Relaxed point defects in HfIr3B4 (P63/m)

Each is one defect in a periodic cell, named by the atoms that it adds and removes. Nearby atoms may have rearranged, and its site needn't be the most stable one. Unless it was free, the lattice is the bulk crystal's, which may come from another functional.

One interstitial H atom (B16HHf4Ir12), relaxed in PBEsol with the lattice free:
33
Lattice="0 0 -7.0392 -3.7673 -6.5447 0 -7.539 0.0025 0" pbc="T T T"
B -6.979 -6.195 -6.169
Ir -9.124 -6.042 -6.159
Ir -5.31 -4.856 -6.166
B -9.45 -3.936 -6.172
B -6.23 -2.931 -6.206
Ir -8.242 -2.161 -6.192
Hf -3.789 -2.163 -6.169
B -3.799 -6.455 -5.274
Hf -7.553 -4.377 -4.403
Ir -3.09 -4.361 -4.403
B -5.086 -3.625 -4.403
B -1.96 -2.548 -4.403
H -7.764 -2.249 -4.403
Ir -5.991 -1.7 -4.403
Ir -2.239 -0.444 -4.403
B -4.381 -0.32 -4.403
B -3.799 -6.455 -3.532
B -6.979 -6.195 -2.637
Ir -9.124 -6.042 -2.647
Ir -5.31 -4.856 -2.641
B -9.45 -3.936 -2.634
B -6.23 -2.931 -2.601
Ir -8.242 -2.161 -2.615
Hf -3.789 -2.163 -2.637
B -3.776 -6.53 -1.762
Hf -7.568 -4.362 -0.884
Ir -3.109 -4.363 -0.884
B -5.107 -3.596 -0.884
B -1.921 -2.584 -0.884
Ir -6.043 -1.65 -0.884
Ir -2.249 -0.469 -0.884
B -4.388 -0.307 -0.884
B -3.776 -6.53 -0.005
